Relaxed structures: amorphous Si oxynitride with 59% N

A learned potential made each cell by melting and quenching, and DFT then relaxed it at 0 K.

A cell of the glass, with its volume free (N36O24Si39), relaxed in r2SCAN+rVV10:
99
Lattice="10.6679 0 0 0 10.6679 0 0 0 10.6679" pbc="T T T"
N 3.228 4.909 0.019
O 7.555 6.957 0.004
O 5.253 2.126 0.059
N 6.187 9.167 0.143
N 7.933 3.067 0.211
N 2.334 2.17 0.439
Si 2.046 8.779 0.414
N 3.702 9.082 0.409
Si 9.147 6.758 0.49
Si 6.424 2.943 0.878
Si 3.931 1.862 1.045
Si 9.253 3.836 1.005
O 10.423 2.706 1.066
N 5.993 4.572 1.195
Si 4.265 4.76 1.394
Si 4.995 9.579 1.419
Si 1.209 2.521 1.724
N 4.341 0.473 1.886
N 1.392 8.743 2.029
N 4.086 3.115 2.18
N 9.391 7.187 2.21
O 1.593 3.98 2.281
N 6.78 2.41 2.545
N 8.809 4.346 2.596
N 3.706 5.796 2.65
Si 6.992 4.696 2.656
Si 10.413 8.506 2.683
O 6.992 6.291 2.803
O 9.318 9.73 2.933
O 1.099 1.606 3.081
N 4.934 9.151 3.104
Si 5.303 2.827 3.326
Si 2.275 5 3.337
Si 4.14 0.024 3.52
Si 8.267 6.868 3.61
O 9.29 1.583 3.695
Si 1.938 8.831 3.718
Si 7.722 1.749 3.843
N 0.833 5.734 3.805
Si 10.026 4.792 3.895
N 7.153 0.154 4.009
N 5.853 4.338 3.956
Si 4.612 5.53 4.137
N 7.419 8.196 4.248
Si 8.321 9.618 4.246
Si 0.064 1.86 4.346
N 0.351 8.441 4.281
N 2.651 10.324 4.258
Si 5.709 8.353 4.44
N 4.722 1.547 4.454
O 2.587 7.572 4.591
O 10.58 3.441 4.691
N 3.3 4.453 4.703
N 9.004 5.807 4.837
O 5.152 6.875 4.859
Si 1.025 7.007 4.995
Si 6.187 0.565 5.349
N 7.102 2.191 5.404
Si 3.761 2.966 5.368
N 5.365 9.629 5.623
Si 2.167 0.52 5.673
N 0.443 0.734 5.682
O 2.438 2.134 5.666
N 8.894 9.591 5.864
Si 9.68 6.065 6.514
N 0.544 6.639 6.503
N 4.827 3.357 6.661
Si 10.014 10.58 6.705
Si 6.356 2.585 6.862
O 3.123 10.662 6.901
O 8.51 7.051 7.13
Si 4.659 10.124 7.098
N 6.029 0.749 7.194
Si 8.838 8.591 7.276
O 8.849 0.86 7.438
O 9.64 4.922 7.702
Si 3.883 4.168 7.836
N 10.394 9.285 7.838
N 3.283 5.639 7.952
Si 7.5 0.161 8.126
O 7.129 3.157 8.153
N 7.63 9.16 8.433
O 4.673 9.264 8.424
O 3.363 2.96 8.781
O 9.65 2.849 9.052
Si 10.201 4.394 9.108
Si 8.112 2.494 9.319
O 1.109 4.122 9.308
Si 0.325 8.669 9.351
O 7.53 0.978 9.51
Si 3.057 6.299 9.502
O 4.547 7.004 9.747
N 1.742 7.506 9.848
Si 4.801 8.575 9.885
Si 2.427 3.532 10.015
Si 7.717 8.494 10.073
N 9.54 8.187 10.215
O 1.083 9.839 10.239
N 9.696 5.175 10.634

A cell of the glass, with its volume free (N36O26Si40), relaxed in r2SCAN+rVV10:
102
Lattice="10.5744 0 0 0 10.5744 0 0 0 10.5744" pbc="T T T"
N 8.258 1.282 0.029
O 1.218 2.058 0.119
Si 5.931 6.983 0.381
O 2.253 6.289 0.584
O 0.149 7.677 0.638
Si 0.01 9.307 0.569
N 3.092 3.874 1.081
O 5.026 1.426 1.219
Si 4.709 3.101 1.178
N 6.08 4.254 1.155
O 7.306 7.173 1.213
N 9.038 9.373 1.271
Si 8.291 0.315 1.438
O 4.64 7.047 1.381
Si 1.381 1.248 1.479
N 8.685 3.504 1.544
Si 1.058 6.744 1.508
Si 3.583 8.299 1.521
N 1.071 10.23 1.524
N 6.813 10.104 1.799
Si 7.657 8.597 1.932
O 0.197 5.454 1.969
Si 5.35 0.216 2.24
Si 7.313 4.295 2.29
N 4.238 9.491 2.541
N 2.032 7.645 2.703
Si 2.86 3.615 2.777
N 9.094 0.989 2.9
N 1.793 2.132 2.888
N 4.464 3.2 2.961
Si 8.787 2.636 3.065
N 8.215 5.538 3.226
Si 9.901 5.122 3.332
N 7.139 3.01 3.497
O 7.462 8.149 3.499
O 2.537 4.969 3.722
O 9.924 3.562 3.811
N 5.263 0.769 3.924
Si 5.562 2.501 4.027
Si 1.551 8.916 4.017
Si 1.857 6.372 4.155
N 10.467 9.166 4.172
Si 9.671 0.165 4.33
Si 7.599 6.726 4.275
Si 4.216 10.007 4.257
O 0.274 6 4.353
N 2.475 10.32 4.437
Si 1.732 1.352 4.518
N 6.131 6.222 5.099
N 2.061 7.7 5.228
N 0.14 1.213 5.255
O 2.761 2.349 5.263
O 8.552 10.019 5.318
N 5.296 3.325 5.527
N 8.721 7.137 5.54
Si 9.505 8.653 5.542
N 4.605 8.854 5.493
Si 6.128 4.711 6.06
Si 5.526 7.48 6.173
Si 3.75 3.021 6.342
Si 3.195 8.269 6.411
O 7.673 4.888 6.675
O 9.354 3.175 6.802
O 3.038 4.407 6.874
N 4.084 6.935 6.948
Si 10.309 1.813 6.952
Si 8.211 6.468 7.037
N 10.204 8.802 7.101
N 6.824 7.52 7.413
O 4.113 2.002 7.499
O 5.432 4.847 7.539
Si 3.947 5.471 7.727
N 9.111 0.849 7.84
N 1.145 2.017 7.81
N 2.527 9.12 7.8
Si 8.798 3.962 8.139
N 9.372 5.689 8.144
Si 0.949 8.614 8.219
O 5.036 9.363 8.192
Si 9.427 9.809 8.271
O 1.164 7.008 8.529
O 6.279 1.211 8.624
Si 6.466 8.69 8.639
Si 0.36 5.661 8.749
Si 4.769 1.744 8.945
N 7.845 9.606 8.894
Si 7.775 0.77 8.979
Si 3.658 9.587 9.084
Si 0.833 2.77 9.236
N 7.529 3.689 9.301
O 3.67 5.58 9.294
N 9.809 3.261 9.397
N 1.358 4.48 9.388
N 0.113 9.503 9.427
O 3.794 0.562 9.543
O 6.113 5.89 9.798
N 4.843 3.134 9.906
Si 6.118 4.27 9.978
O 5.902 8.34 10.117
Si 2.676 4.926 10.399
Si 8.604 2.966 10.508
O 3.27 8.813 10.537

A cell of the glass, with its volume free (N36O26Si40), relaxed in r2SCAN+rVV10:
102
Lattice="10.6993 0 0 0 10.6993 0 0 0 10.6993" pbc="T T T"
Si 10.235 2.152 0.153
Si 7.276 3.58 0.46
N 3.865 6.133 0.546
N 10.12 5.187 0.698
N 6.913 5.297 0.654
Si 4.918 7.495 0.725
Si 2.496 9.717 1.014
O 5.026 0.953 1.082
Si 5.263 2.547 1.119
N 4.345 9.217 1.127
Si 0.636 4.027 1.152
O 3.894 3.354 1.345
N 9.63 9.891 1.34
O 0.41 7.448 1.458
N 10.445 2.647 1.811
Si 3.506 4.881 1.77
Si 9.971 6.382 1.894
N 8.469 7.226 1.887
N 6.713 2.951 2.007
O 7.057 9.622 2.019
N 1.83 4.713 2.113
Si 7.037 6.277 2.08
Si 8.495 8.909 2.072
N 5.706 7.403 2.26
N 1.59 9.904 2.335
Si 5.579 9.122 2.497
Si 0.006 10.119 2.667
O 4.386 5.097 3.102
O 2.164 1.784 3.169
Si 0.512 2.092 3.174
O 7.332 5.276 3.293
O 10.447 5.775 3.336
O 9.397 9.065 3.503
Si 7.078 3.676 3.605
N 10.429 0.712 3.727
Si 1.134 4.956 3.686
O 5.253 10.023 3.795
O 8.532 3.278 4.286
N 0.57 3.398 4.331
N 7.76 0.697 4.527
N 2.379 5.581 4.563
Si 2.542 1.808 4.731
Si 4.09 4.623 4.668
N 5.831 3.676 4.754
Si 6.399 10.594 4.921
Si 9.307 0.692 5.06
Si 8.764 8.863 5.055
O 9.075 7.303 5.171
N 3.562 2.97 5.264
Si 9.808 3.382 5.288
N 7.08 8.979 5.356
N 1.983 0.585 5.743
O 5.427 0.928 5.829
O 9.661 9.942 5.843
Si 5.188 2.562 5.883
Si 2.662 6.391 5.987
N 4.298 5.679 6.076
N 10.028 1.867 6.169
N 9.72 4.804 6.164
Si 8.774 6.207 6.32
N 2.503 8.118 6.35
N 7.074 6.25 6.542
Si 6.66 7.949 6.64
Si 2.137 9.83 6.736
Si 0.766 1.214 6.93
O 5.116 8.095 6.885
Si 5.696 5.215 7.019
O 1.633 5.719 7.086
N 5.448 3.439 7.349
Si 0.073 5.481 7.384
O 9.819 6.799 7.494
Si 3.722 8.281 7.578
O 3.465 9.871 7.77
N 0.928 10.394 7.829
O 7.321 8.596 7.986
N 1.592 2.057 8.209
N 0.067 4.447 8.696
N 5.66 5.421 8.768
O 3.591 7.242 8.794
Si 1.563 3.554 9.031
Si 4.966 3.842 8.984
Si 1.485 0.606 9.246
N 3.174 4.322 9.163
O 8.345 5.688 9.287
Si 6.83 9.097 9.438
O 5.595 10.191 9.537
Si 3.072 5.977 9.691
Si 6.822 6.071 9.825
O 10.416 8.501 9.844
Si 9.501 4.665 9.866
O 1.468 6.306 9.909
O 8.15 9.88 9.951
N 10.619 0.649 10.1
N 6.234 7.68 10.235
N 5.828 3.039 10.261
N 2.818 0.225 10.39
N 8.789 3.126 10.375
Si 9.72 9.902 10.358
N 1.033 3.048 10.546
Si 0.86 7.635 10.614
Si 4.505 10.628 10.646
O 2.183 8.517 10.684

A cell of the glass, with its volume free (N36O24Si39), relaxed in r2SCAN+rVV10:
99
Lattice="10.8287 0 0 0 10.8287 0 0 0 10.8287" pbc="T T T"
Si 1.761 1.137 0.041
Si 3.537 3.698 0.04
Si 5.792 1.917 0.076
Si 10.137 2.699 0.181
O 0.951 6.721 0.501
N 4.863 8.742 0.735
N 7.53 9.899 0.736
O 4.81 3.009 0.781
Si 8.321 0.664 0.881
Si 1.023 5.141 0.863
N 5.949 5.684 0.877
Si 3.135 9.249 0.857
N 2.593 0.063 1.037
O 7.042 1.689 1.058
O 0.499 1.926 1.206
O 9.081 3.408 1.165
N 2.669 4.669 1.216
Si 5.331 7.222 1.489
Si 7.552 6.117 1.559
O 0.062 5.112 2.151
N 6.873 7.553 2.197
Si 7.42 9.111 2.301
N 9.237 0.731 2.41
Si 9.566 4.247 2.469
N 4.195 6.671 2.577
Si 2.664 0.054 2.746
O 8.326 5.273 2.706
N 2.825 9.069 2.663
Si 10.702 1.584 2.771
Si 3.298 5.189 2.774
O 8.846 9.123 3.129
N 4.08 0.925 3.217
N 6.765 10.365 3.37
N 1.295 0.892 3.502
N 10.135 3.059 3.523
O 3.82 3.838 3.641
Si 3.208 7.651 3.6
Si 8.474 10.633 3.67
N 2.299 6.165 3.884
Si 5.464 0.328 4.105
Si 4.074 2.324 4.29
N 5.736 1.969 4.793
Si 10.712 3.421 5.112
O 3.755 7.96 5.106
O 8.678 0.204 5.188
Si 1.429 1.095 5.254
N 1.388 4.01 5.268
Si 2.232 5.336 5.347
O 4.746 10.326 5.352
N 3.053 1.652 5.632
N 10.774 1.813 5.713
O 1.327 10.412 5.85
O 9.582 4.242 5.957
N 10.18 8.459 6.282
Si 9.33 1.115 6.364
Si 6.369 2.23 6.404
Si 4.073 0.495 6.507
Si 4.113 7.355 6.565
N 3.266 5.791 6.659
N 8.072 2.302 6.783
O 5.727 7.445 6.851
Si 0.237 9.744 6.865
O 5.679 3.622 6.999
N 5.552 1.036 7.281
Si 9.082 3.617 7.398
N 9.906 0.054 7.593
Si 9.629 7.915 7.685
O 3.524 8.123 7.828
O 1.555 4.184 8.047
O 1.223 9.179 8.015
N 3.602 10.659 8.05
N 8.13 7.394 8.232
Si 6.483 7.916 8.238
N 10.2 2.636 8.338
Si 2.817 5.176 8.258
N 9.529 4.969 8.441
Si 5.237 0.068 8.631
Si 5.546 3.831 8.604
Si 2.708 9.316 8.579
Si 0.159 4.051 8.837
O 6.749 4.874 8.925
N 6.199 9.479 8.903
Si 10.324 1.002 8.976
N 4.023 4.371 9.246
O 2.149 6.327 9.15
N 10.457 7.443 9.161
Si 9.103 6.357 9.353
O 6.125 2.599 9.466
O 5.807 7.09 9.48
N 0.944 0.595 9.6
Si 1.219 7.437 9.894
Si 6.603 5.878 10.17
N 2.355 8.73 10.211
N 5.259 0.407 10.34
N 9.266 1.313 10.399
O 2.613 2.448 10.484
N 0.32 4.054 10.522
Si 6.038 9.725 10.663
N 8.225 6.168 10.782

A cell of the glass, with its volume free (N36O26Si40), relaxed in r2SCAN+rVV10:
102
Lattice="10.5586 0 0 0 10.5586 0 0 0 10.5586" pbc="T T T"
O 0.662 3.974 0.043
N 5.094 7.04 0.026
Si 3.3 7.273 0.075
O 2.375 1.561 0.329
Si 3.949 1.981 0.587
N 8.693 3.081 0.608
O 6.765 4.94 0.673
N 4.118 3.633 0.755
Si 8.204 1.501 1.037
Si 6.04 6.264 1.105
N 8.143 8.399 1.146
Si 10.046 4.121 1.168
Si 9.71 7.363 1.291
N 2.737 7.711 1.54
Si 0.299 10.104 1.677
N 9.717 5.714 1.759
N 9.577 0.809 1.869
N 4.193 1.063 2.078
N 6.838 1.773 2.111
N 0.112 8.454 2.271
O 1.611 0.132 2.448
N 6.453 6.817 2.633
Si 7.178 8.421 2.591
O 6.136 9.685 2.584
Si 5.698 0.672 2.718
N 10.447 3.493 2.715
Si 1.622 7.583 2.732
Si 2.885 0.789 3.141
Si 9.852 1.948 3.184
Si 6.94 2.687 3.548
O 6.367 4.193 3.623
Si 10.099 5.079 3.551
N 1.05 6.043 3.621
Si 6.943 5.717 3.949
O 8.064 8.562 3.949
O 8.55 5.676 4.032
O 2.557 2.123 4.066
N 8.474 2.433 4.102
O 10.549 0.916 4.233
N 2.386 8.023 4.297
O 3.537 10.436 4.314
O 5.852 1.501 4.378
Si 2.051 6.486 4.948
Si 3.518 9.005 5.049
O 5.136 8.733 5.09
N 6.137 6.266 5.338
O 7.688 0.176 5.387
N 10.016 4.154 5.382
Si 8.377 9.262 5.381
O 3.484 5.86 5.488
Si 2.284 2.137 5.65
Si 8.916 2.867 5.697
Si 10.536 0.434 5.783
N 10.032 9.3 5.924
Si 6.552 1.126 6.041
Si 6.011 7.812 6.101
O 1.51 0.817 6.175
N 2.06 3.732 6.222
N 1.04 6.389 6.323
N 7.243 2.657 6.388
Si 4.835 5.823 6.382
O 9.645 1.607 6.504
Si 0.607 4.692 6.476
N 7.411 8.576 6.582
O 3.143 9.033 6.634
O 3.64 2.02 6.79
Si 0.162 7.768 6.867
N 4.923 4.301 7.188
O 7.625 4.955 7.238
Si 3.342 3.645 7.368
N 5.094 7.192 7.437
N 5.684 0.644 7.492
Si 6.575 3.757 7.5
N 9.371 7.032 7.543
O 0.157 4.282 7.992
Si 8.189 8.198 8.031
N 0.973 8.588 8.142
Si 4.083 1.022 8.153
Si 2.588 9.098 8.151
Si 8.394 5.893 8.302
N 2.651 0.198 8.547
N 2.654 3.469 8.881
N 7.301 7.035 8.933
Si 5.675 7.618 9.048
O 0.515 1.828 9.07
Si 0.921 3.401 9.116
O 6.748 3.355 9.085
N 8.966 9.289 9.058
Si 6.148 0.397 9.298
O 3.46 8.396 9.335
N 6.24 9.241 9.423
Si 10.557 8.823 9.522
O 8.801 4.979 9.556
N 4.782 1.335 9.715
Si 1.552 0.754 9.764
N 2.74 5.928 9.843
Si 7.677 4.034 10.246
Si 3.226 4.455 10.227
O 10.331 7.442 10.346
Si 7.77 9.376 10.299
N 7.504 0.54 10.383
N 0.673 10.043 10.52
